Relaxed structures: F-43m AlAs(110) on Fm-3m MgSe(100)

6 cells of AlAs(110) on 9 of MgSe(100), with [1-1-4] along [011]; the film is strained by +2.0% and −3.8% in the plane and +1.2% along its normal. The learned potential PET-MAD placed the film on the substrate, for up to three pairs of terminations. DFT then relaxed up to 6 Å on each side of the interface, with the rest of the substrate held and the rest of the film rigid, and the same atoms of each slab alone.

The interface (54 Al, 54 As, 63 Mg and 63 Se atoms), relaxed in r2SCAN+rVV10:
234
Lattice="-11.5633 0 0 -3.8544 -11.5633 0 0 0 50.4" pbc="T T F"
Se -13.484 -9.643 7.286
Se -9.63 -9.643 7.286
Se -5.775 -9.643 7.286
Se -13.484 -5.789 7.286
Se -9.63 -5.789 7.286
Se -5.775 -5.789 7.286
Se -9.63 -1.935 7.286
Se -5.775 -1.935 7.286
Se -1.921 -1.935 7.286
Mg -11.558 -7.713 7.499
Mg -7.704 -7.713 7.499
Mg -3.849 -7.713 7.499
Mg -11.558 -3.858 7.499
Mg -7.704 -3.858 7.499
Mg -3.849 -3.858 7.499
Mg -11.558 -0.004 7.499
Mg -7.704 -0.004 7.499
Mg -3.849 -0.004 7.499
Mg -13.489 -9.635 10.023
Mg -9.635 -9.635 10.023
Mg -5.781 -9.635 10.023
Mg -9.635 -5.781 10.023
Mg -5.781 -5.781 10.023
Mg -1.926 -5.781 10.023
Mg -9.635 -1.926 10.023
Mg -5.781 -1.926 10.023
Mg -1.926 -1.926 10.023
Se -11.565 -7.712 10.13
Se -7.711 -7.712 10.13
Se -3.856 -7.712 10.13
Se -11.565 -3.857 10.13
Se -7.711 -3.857 10.13
Se -3.856 -3.857 10.13
Se -7.71 -0.003 10.13
Se -3.856 -0.003 10.13
Se -0.002 -0.003 10.13
Se -13.491 -9.636 12.817
Se -9.636 -9.636 12.817
Se -5.782 -9.636 12.817
Mg -11.563 -7.709 12.817
Mg -7.709 -7.709 12.817
Mg -3.854 -7.709 12.817
Se -9.636 -5.782 12.817
Se -5.782 -5.782 12.817
Se -1.927 -5.782 12.817
Mg -11.563 -3.854 12.817
Mg -7.709 -3.854 12.817
Mg -3.854 -3.854 12.817
Se -9.636 -1.927 12.817
Se -5.782 -1.927 12.817
Se -1.927 -1.927 12.817
Mg -7.709 0 12.817
Mg -3.854 0 12.817
Mg 0 0 12.817
Mg -13.491 -9.636 15.543
Mg -9.636 -9.636 15.543
Mg -5.782 -9.636 15.543
Se -11.563 -7.709 15.543
Se -7.709 -7.709 15.543
Se -3.854 -7.709 15.543
Mg -9.636 -5.782 15.543
Mg -5.782 -5.782 15.543
Mg -1.927 -5.782 15.543
Se -11.563 -3.854 15.543
Se -7.709 -3.854 15.543
Se -3.854 -3.854 15.543
Mg -9.636 -1.927 15.543
Mg -5.782 -1.927 15.543
Mg -1.927 -1.927 15.543
Se -7.709 0 15.543
Se -3.854 0 15.543
Se 0 0 15.543
Se -13.491 -9.636 18.268
Se -9.636 -9.636 18.268
Se -5.782 -9.636 18.268
Mg -11.563 -7.709 18.268
Mg -7.709 -7.709 18.268
Mg -3.854 -7.709 18.268
Se -9.636 -5.782 18.268
Se -5.782 -5.782 18.268
Se -1.927 -5.782 18.268
Mg -11.563 -3.854 18.268
Mg -7.709 -3.854 18.268
Mg -3.854 -3.854 18.268
Se -9.636 -1.927 18.268
Se -5.782 -1.927 18.268
Se -1.927 -1.927 18.268
Mg -7.709 0 18.268
Mg -3.854 0 18.268
Mg 0 0 18.268
Se -7.656 -7.654 20.889
Mg -13.482 -5.811 20.92
Mg -9.673 -5.834 20.925
Mg -5.758 -1.884 20.949
Se -15.39 -11.514 20.958
Mg -13.495 -9.648 20.958
Mg -5.752 -9.58 20.965
Mg -5.741 -5.747 20.98
Se -11.617 -3.927 20.961
Se -7.624 -3.826 20.982
Mg -9.629 -1.936 20.982
Se -3.836 -0.037 20.983
Mg -9.641 -9.665 21.075
Se -11.652 -7.778 21.055
Mg -1.911 -1.945 21.062
Se -7.703 -0.015 21.098
Se -3.794 -7.62 21.166
Se -3.868 -3.866 21.195
Se -5.782 -9.443 23.539
Mg -7.774 -7.708 23.505
Se -9.676 -5.922 23.468
Mg -8.047 -3.95 23.638
Se -9.7 -2.017 23.556
Mg -0.142 -0.011 23.639
Mg -7.538 -11.405 23.737
Se -9.551 -9.649 23.676
Mg -11.53 -3.98 23.707
Se -1.803 -1.968 23.696
Mg -11.433 -7.901 23.978
Mg -3.855 -3.619 24.048
Mg -7.772 -0.163 24.075
Se -5.985 -5.344 24.177
Se -13.708 -9.877 24.273
Mg -3.835 -7.745 24.27
Se -5.56 -1.54 24.439
Se -13.296 -5.98 24.484
As -6.323 -11.136 26.538
As -10.143 -4.889 26.588
As -11.422 -8.655 26.656
As -4.908 -7.315 26.698
Al -5.546 -4.954 26.736
As -3.667 -3.413 26.688
Al -4.433 -1.109 26.744
As -8.776 -1.017 26.653
Al -13.259 -10.218 26.805
Al -12.143 -6.318 26.793
Al -6.691 -8.846 27.183
Al -10.495 -2.605 27.186
Al -10.235 -9.374 28.645
As -6.986 -4.124 28.595
As -5.706 -0.22 28.649
Al -5.174 -11.399 28.7
As -14.752 -9.948 28.727
As -8.296 -7.914 28.718
Al -8.984 -5.498 28.655
Al -7.622 -1.691 28.691
Al -3.775 -7.586 28.817
As -13.455 -6.048 28.806
Al -2.537 -3.719 28.779
As -12.2 -2.172 28.806
Al -13.44 -10.457 30.743
As -11.494 -8.978 30.727
As -10.206 -5.104 30.745
Al -5.759 -4.602 30.706
As -8.911 -1.271 30.741
Al -4.466 -0.737 30.723
As -6.378 -10.834 30.755
Al -7.024 -8.457 30.765
As -5.095 -6.982 30.772
Al -12.13 -6.595 30.773
As -3.823 -3.119 30.763
Al -10.859 -2.725 30.786
Al -5.092 -11.377 32.773
As -14.719 -9.903 32.773
Al -10.232 -9.45 32.773
As -8.295 -7.976 32.773
Al -3.808 -7.522 32.773
As -13.434 -6.049 32.773
Al -8.947 -5.595 32.773
As -7.01 -4.122 32.773
Al -2.523 -3.668 32.773
As -12.149 -2.195 32.773
Al -7.662 -1.741 32.773
As -5.725 -0.267 32.773
As -6.368 -10.867 34.8
Al -13.444 -10.413 34.8
As -11.507 -8.94 34.8
Al -7.02 -8.486 34.8
As -5.083 -7.013 34.8
Al -12.159 -6.559 34.8
As -10.222 -5.085 34.8
Al -5.735 -4.632 34.8
As -3.798 -3.158 34.8
Al -10.874 -2.704 34.8
As -8.937 -1.231 34.8
Al -4.45 -0.777 34.8
Al -5.092 -11.377 36.827
As -14.719 -9.903 36.827
Al -10.232 -9.45 36.827
As -8.295 -7.976 36.827
Al -3.808 -7.522 36.827
As -13.434 -6.049 36.827
Al -8.947 -5.595 36.827
As -7.01 -4.122 36.827
Al -2.523 -3.668 36.827
As -12.149 -2.195 36.827
Al -7.662 -1.741 36.827
As -5.725 -0.267 36.827
Al -13.428 -10.424 38.829
Al -7.004 -8.496 38.829
Al -12.143 -6.569 38.829
Al -5.719 -4.642 38.829
Al -10.858 -2.715 38.829
Al -4.434 -0.787 38.829
As -6.342 -10.88 38.873
As -11.481 -8.953 38.873
As -5.057 -7.026 38.873
As -10.196 -5.098 38.873
As -3.772 -3.171 38.873
As -8.912 -1.244 38.873
As -14.723 -9.899 40.849
As -8.299 -7.971 40.849
As -13.438 -6.044 40.849
As -7.014 -4.117 40.849
As -12.153 -2.19 40.849
As -5.729 -0.262 40.849
Al -5.102 -11.368 40.973
Al -10.241 -9.44 40.973
Al -3.817 -7.513 40.973
Al -8.957 -5.586 40.973
Al -2.532 -3.659 40.973
Al -7.672 -1.732 40.973
Al -13.037 -10.559 42.451
Al -6.613 -8.631 42.451
Al -11.752 -6.704 42.451
Al -5.328 -4.777 42.451
Al -10.468 -2.85 42.451
Al -4.044 -0.923 42.451
As -6.189 -10.926 43.128
As -11.328 -8.999 43.128
As -4.904 -7.072 43.128
As -10.043 -5.144 43.128
As -3.619 -3.217 43.128
As -8.758 -1.29 43.128

The strained slab of F-43m AlAs(110) alone (54 Al and 54 As atoms), relaxed in r2SCAN+rVV10:
108
Lattice="-11.5633 0 0 -3.8544 -11.5633 0 0 0 30.24" pbc="T T F"
As -6.161 -10.934 6.785
As -11.3 -9.007 6.785
As -4.876 -7.08 6.785
As -10.015 -5.152 6.785
As -3.591 -3.225 6.785
As -8.73 -1.298 6.785
Al -13.017 -10.565 7.457
Al -6.594 -8.638 7.457
Al -11.732 -6.71 7.457
Al -5.308 -4.783 7.457
Al -10.447 -2.855 7.457
Al -4.024 -0.929 7.457
Al -5.076 -11.374 8.949
Al -10.215 -9.447 8.95
Al -3.791 -7.52 8.95
Al -8.931 -5.593 8.95
Al -2.506 -3.665 8.949
Al -7.645 -1.738 8.95
As -14.693 -9.905 9.063
As -8.27 -7.977 9.063
As -13.409 -6.05 9.063
As -6.985 -4.123 9.063
As -12.124 -2.196 9.063
As -5.7 -0.268 9.063
As -6.314 -10.885 11.041
As -11.453 -8.958 11.042
As -5.029 -7.031 11.042
As -10.169 -5.103 11.042
As -3.744 -3.177 11.042
As -8.883 -1.249 11.042
Al -13.401 -10.429 11.089
Al -6.977 -8.502 11.089
Al -12.116 -6.575 11.089
Al -5.692 -4.647 11.089
Al -10.831 -2.72 11.089
Al -4.407 -0.793 11.089
Al -5.063 -11.384 13.091
As -14.69 -9.91 13.091
Al -10.202 -9.457 13.091
As -8.265 -7.983 13.091
Al -3.778 -7.529 13.091
As -13.405 -6.056 13.091
Al -8.917 -5.602 13.091
As -6.981 -4.129 13.091
Al -2.493 -3.675 13.091
As -12.12 -2.201 13.091
Al -7.633 -1.748 13.091
As -5.696 -0.274 13.091
As -6.338 -10.874 15.118
Al -13.414 -10.42 15.118
As -11.477 -8.947 15.118
Al -6.99 -8.493 15.118
As -5.053 -7.02 15.118
Al -12.129 -6.566 15.118
As -10.193 -5.092 15.118
Al -5.705 -4.639 15.118
As -3.769 -3.165 15.118
Al -10.844 -2.711 15.118
As -8.908 -1.238 15.118
Al -4.42 -0.784 15.118
Al -5.063 -11.384 17.145
As -14.69 -9.91 17.145
Al -10.202 -9.457 17.145
As -8.265 -7.983 17.145
Al -3.778 -7.529 17.145
As -13.405 -6.056 17.145
Al -8.917 -5.602 17.145
As -6.981 -4.129 17.145
Al -2.493 -3.675 17.145
As -12.12 -2.201 17.145
Al -7.633 -1.748 17.145
As -5.696 -0.274 17.145
Al -13.398 -10.431 19.146
Al -6.974 -8.503 19.146
Al -12.114 -6.576 19.146
Al -5.69 -4.649 19.146
Al -10.829 -2.722 19.146
Al -4.405 -0.794 19.146
As -6.313 -10.887 19.191
As -11.452 -8.96 19.191
As -5.028 -7.032 19.191
As -10.167 -5.105 19.191
As -3.743 -3.178 19.191
As -8.882 -1.251 19.191
As -14.693 -9.905 21.167
As -8.269 -7.978 21.167
As -13.409 -6.051 21.167
As -6.985 -4.124 21.167
As -12.124 -2.196 21.167
As -5.7 -0.269 21.167
Al -5.073 -11.375 21.29
Al -10.212 -9.447 21.29
Al -3.788 -7.52 21.29
Al -8.927 -5.593 21.29
Al -2.503 -3.666 21.29
Al -7.642 -1.738 21.29
Al -13.008 -10.566 22.768
Al -6.584 -8.638 22.768
Al -11.723 -6.711 22.768
Al -5.299 -4.784 22.768
Al -10.438 -2.857 22.768
Al -4.014 -0.929 22.768
As -6.159 -10.933 23.446
As -11.298 -9.006 23.446
As -4.874 -7.078 23.446
As -10.014 -5.151 23.446
As -3.589 -3.224 23.446
As -8.729 -1.297 23.446
